Relaxed surfaces of TiTa3Si2 (Fmm2)

Miller indices refer to the conventional cell with roughly a = 5.0 Å, b = 8.7 Å, c = 8.7 Å. A slab's termination, or an adsorbate's site, needn't be the most stable one. Unless it was free, the lattice is the bulk crystal's, which may come from another functional.

A (111) slab (8 Si, 12 Ta and 4 Ti atoms), relaxed in r2SCAN with the first 10 atoms held:
24
Lattice="5.0127 0 0 1.2545 4.8755 0 0 0 29.1887" pbc="T T F"
Si 2.475 4.581 11.691
Ta 3.721 0.409 12.038
Ta 3.721 2.913 13.283
Si 1.22 3.614 13.635
Ti 1.225 1.014 13.962
Ta 3.669 0.385 15.226
Si 4.978 2.647 15.579
Ta 2.467 3.351 15.926
Ta 1.212 0.979 17.171
Si 3.724 1.68 17.523
Si 3.721 1.598 7.614
Ta 3.694 4.153 7.691
Ta 1.219 2.333 8.221
Ta 6.22 4.808 9.338
Si 2.478 0.683 9.772
Ti 3.747 2.934 10.071
Ta 1.16 2.324 11.331
Ti 4.997 3.953 17.857
Ta 2.423 3.33 19.123
Si 2.45 0.705 19.452
Ta 4.962 1.419 19.834
Ta 4.993 3.923 20.918
Si 2.463 4.636 21.542
Ti 2.554 2.069 21.583

A (110) slab (10 Si, 15 Ta and 5 Ti atoms), relaxed in r2SCAN:
30
Lattice="5.0343 0 0 0 8.6807 0 0 0 24.9909" pbc="T T F"
Ta 1.29 2.953 7.858
Si 5.025 0.739 7.958
Si 4.969 5.151 7.952
Ti 2.469 0.019 8.264
Ta 2.411 5.87 8.361
Ta 3.787 2.937 8.867
Ta 0.057 7.28 9.47
Si 3.819 0.736 10.319
Ta 1.283 1.531 10.297
Ti 1.304 4.385 10.296
Si 3.841 5.107 10.337
Ta 2.456 7.265 10.991
Ta 3.867 2.926 11.795
Ti 0.038 0.003 12.495
Si 2.555 0.747 12.495
Si 2.555 5.095 12.495
Ta 0.038 5.908 12.495
Ta 1.243 2.926 13.196
Ta 2.654 7.265 14
Si 1.291 0.736 14.672
Ta 3.827 1.531 14.694
Ti 3.806 4.385 14.694
Si 1.269 5.107 14.654
Ta 0.019 7.28 15.52
Ta 1.323 2.937 16.124
Ta 2.699 5.87 16.63
Ti 2.641 0.019 16.727
Si 0.085 0.739 17.032
Si 0.141 5.151 17.039
Ta 3.82 2.953 17.133

A (001) slab (8 Si, 12 Ta and 4 Ti atoms), relaxed in r2SCAN with the first 12 atoms held:
24
Lattice="5.0153 0 0 -2.5077 4.3653 0 0 0 30.8274" pbc="T T F"
Ta 2.508 1.398 11.79
Ta 0 2.967 11.79
Ta 0 0 13.179
Si -1.254 2.183 13.967
Si 1.254 2.183 13.967
Ti 2.508 0 14.697
Ta 0 1.398 16.131
Ta 2.508 2.967 16.131
Ta 2.508 0 17.519
Si -1.254 2.183 18.307
Si 1.254 2.183 18.307
Ti 0 0 19.037
Ta 0 1.397 7.581
Ta 2.508 2.968 7.581
Ta 2.508 0 8.674
Si -1.254 2.183 9.643
Si 1.254 2.183 9.643
Ti 0 0 10.326
Ta 2.508 1.406 20.489
Ta 0 2.959 20.489
Ta 0 0 21.784
Si -1.254 2.183 22.726
Si 1.254 2.183 22.726
Ti 2.508 0 23.176

A (101) slab (10 Si, 15 Ta and 5 Ti atoms), relaxed in r2SCAN with the first 8 atoms held:
30
Lattice="5.0127 0 0 0 8.7306 0 0 0 24.9972" pbc="T T F"
Ta 1.165 4.365 11.033
Ti 2.48 0 11.793
Si 1.22 2.183 12.513
Ta 3.721 2.967 12.51
Ta 3.721 5.764 12.51
Si 1.22 6.548 12.513
Ta 4.923 0 13.205
Ti 1.225 4.365 13.964
Ti 4.979 0 7.775
Si 3.636 2.2 7.987
Si 3.636 6.531 7.987
Ta 1.09 2.967 8.343
Ta 1.09 5.763 8.343
Ta 2.439 0 8.925
Ti 3.73 4.365 9.468
Ta 4.979 1.43 10.32
Si 2.505 2.194 10.346
Si 2.505 6.536 10.346
Ta 4.979 7.3 10.32
Ta 2.453 1.434 14.713
Si 4.94 2.188 14.685
Si 4.94 6.543 14.685
Ta 2.453 7.297 14.713
Ta 3.675 4.365 15.53
Ti 4.932 0 16.166
Ta 1.32 2.974 16.68
Ta 1.32 5.756 16.68
Ta 2.422 0 17.112
Si 3.791 2.205 17.064
Si 3.791 6.526 17.064

A (113) slab (10 Si, 15 Ta and 5 Ti atoms), relaxed in r2SCAN with the first 10 atoms held:
30
Lattice="5.0343 0 0 1.287 7.8353 0 0 0 25.7406" pbc="T T F"
Ta 2.5 5.232 10.842
Si 5.053 1.636 11.064
Si 3.804 3.447 12.268
Ta 2.61 7.693 12.479
Ta 5.072 5.693 12.817
Ti 1.287 3.042 12.876
Ta 3.749 1.017 13.251
Si 2.555 5.257 13.473
Si 1.306 7.067 14.677
Ta 3.86 3.478 14.888
Si 5.114 3.999 7.359
Ta 2.583 0.501 7.847
Ti 2.489 3.585 8.138
Ta 1.25 6.304 8.153
Si 3.78 5.81 8.42
Ta 5.029 1.65 8.469
Si 2.533 7.64 9.892
Ta 5.096 4.116 10.053
Ta 2.526 2.057 10.387
Ti 5.026 7.203 10.455
Ta 1.34 1.524 15.259
Ti 3.846 6.668 15.285
Ta 1.272 4.586 15.677
Si 3.838 1.068 15.86
Si 2.57 2.873 17.312
Ta 1.314 7.048 17.26
Ta 3.864 5.157 17.497
Ti 5.099 2.431 17.618
Ta 2.457 0.309 17.838
Si 1.269 4.71 18.364

A (010) slab (8 Si, 12 Ta and 4 Ti atoms), relaxed in r2SCAN with the first 12 atoms held:
24
Lattice="5.0127 0 0 -2.5037 4.3426 0 0 0 30.9627" pbc="T T F"
Ta 3.674 0.773 11.815
Ti 1.23 2.185 11.815
Ta -1.286 3.639 13.214
Si -0.029 1.465 13.998
Si 1.225 3.636 13.998
Ta 2.472 1.468 14.782
Ti 4.989 0.014 16.181
Ta -0.084 2.945 16.181
Ta 2.472 1.468 17.579
Si -0.029 1.465 18.363
Si 1.225 3.636 18.363
Ta -1.286 3.639 19.147
Ti 4.948 0.038 7.548
Ta -0.155 2.985 7.652
Ta 2.475 1.466 8.692
Si -0.018 1.443 9.653
Si 1.25 3.638 9.653
Ta -1.256 3.622 10.398
Ta 3.67 0.776 20.574
Ti 1.225 2.188 20.579
Ta -1.311 3.654 21.882
Si -0.047 1.483 22.825
Si 1.201 3.643 22.825
Ta 2.463 1.473 23.215

A (131) slab (10 Si, 15 Ta and 5 Ti atoms), relaxed in r2SCAN with the first 10 atoms held:
30
Lattice="5.0127 0 0 -1.2492 7.8414 0 0 0 25.7789" pbc="T T F"
Ta -0.084 7.306 10.857
Si 3.729 3.058 11.076
Si 2.475 1.255 12.285
Ti -0.024 4.872 12.488
Ta 2.472 6.858 12.841
Ta -0.037 1.694 12.935
Ta 2.42 3.699 13.274
Si -0.029 7.292 13.494
Si 3.729 5.488 14.703
Ti 2.48 1.264 14.906
Si 3.732 0.689 7.385
Ti 1.234 4.19 7.792
Ta 1.146 1.096 8.207
Ta 3.701 6.231 8.158
Si 1.205 6.69 8.437
Ta 3.698 3.028 8.491
Si -0.033 4.873 9.891
Ti 3.725 0.591 10.067
Ta 1.209 2.621 10.41
Ta 2.445 5.358 10.499
Ta -0.005 3.189 15.289
Ta 1.233 5.921 15.368
Ta 4.933 0.139 15.713
Si 2.488 3.658 15.876
Ti 3.706 5.51 17.305
Si 1.215 1.855 17.38
Ta 3.738 2.34 17.647
Ta 1.264 7.457 17.587
Ta 1.14 4.404 17.893
Si 4.946 0.012 18.414

A (100) slab (10 Si, 15 Ta and 5 Ti atoms), relaxed in r2SCAN:
30
Lattice="6.1558 0 0 0.0353 6.1557 0 0 0 27.4383" pbc="T T F"
Si 4.076 5.216 7.57
Ti 3.107 3.1 8.737
Ta 6.15 4.145 8.744
Ta 5.073 1.107 8.838
Ta 1.957 6.069 8.839
Si 1.033 2.091 9.907
Si 4.116 5.141 9.962
Ti 6.132 0.033 11.204
Ta 3.098 1.082 11.186
Ta 5.103 3.074 11.22
Ta 2.009 4.178 11.202
Si 1.029 2.079 12.454
Si 4.113 5.158 12.473
Ta 5.075 1.109 13.719
Ti 3.093 3.087 13.719
Ta 0.052 4.181 13.719
Ta 2.022 6.152 13.719
Si 1.029 2.079 14.985
Si 4.113 5.158 14.965
Ti 6.132 0.033 16.234
Ta 5.103 3.074 16.218
Ta 2.009 4.178 16.236
Ta 3.098 1.082 16.253
Si 1.033 2.091 17.531
Si 4.116 5.141 17.477
Ta 5.073 1.107 18.601
Ta 1.957 6.069 18.6
Ti 3.107 3.1 18.701
Ta 6.15 4.145 18.694
Si 4.076 5.216 19.868
